Relaxed surfaces of RbCuZnTe2 (I-4m2)

Miller indices refer to the conventional cell with roughly a = 4.3 Å, c = 14.7 Å. A slab's termination, or an adsorbate's site, needn't be the most stable one. Unless it was free, the lattice is the bulk crystal's, which may come from another functional.

A (001) slab (6 Cu, 6 Rb, 12 Te and 6 Zn atoms), relaxed in r2SCAN+rVV10 with the first 12 atoms held:
30
Lattice="6.0327 0 0 0 6.0327 0 0 0 38.6687" pbc="T T F"
Rb 3.016 0 15.54
Rb 0 3.016 15.54
Te 0 0 17.718
Te 3.016 3.016 17.718
Zn 1.508 1.508 19.334
Cu 4.524 1.508 19.334
Cu 1.508 4.524 19.334
Zn 4.524 4.524 19.334
Te 3.016 0 20.95
Te 0 3.016 20.95
Rb 0 0 23.129
Rb 3.016 3.016 23.129
Rb 0 0 8.432
Te 3.016 0 10.129
Te 0 3.016 10.129
Cu 1.566 1.566 11.741
Zn 4.474 1.559 11.737
Zn 1.558 4.474 11.737
Cu 4.466 4.466 11.741
Te 0 0 13.286
Te 3.016 3.016 13.424
Te 3.016 0 25.245
Te 0 3.016 25.382
Cu 1.566 1.45 26.928
Zn 4.474 1.458 26.932
Zn 1.558 4.575 26.932
Cu 4.466 4.583 26.928
Te 0 0 28.54
Te 3.016 3.016 28.54
Rb 0 3.016 30.237
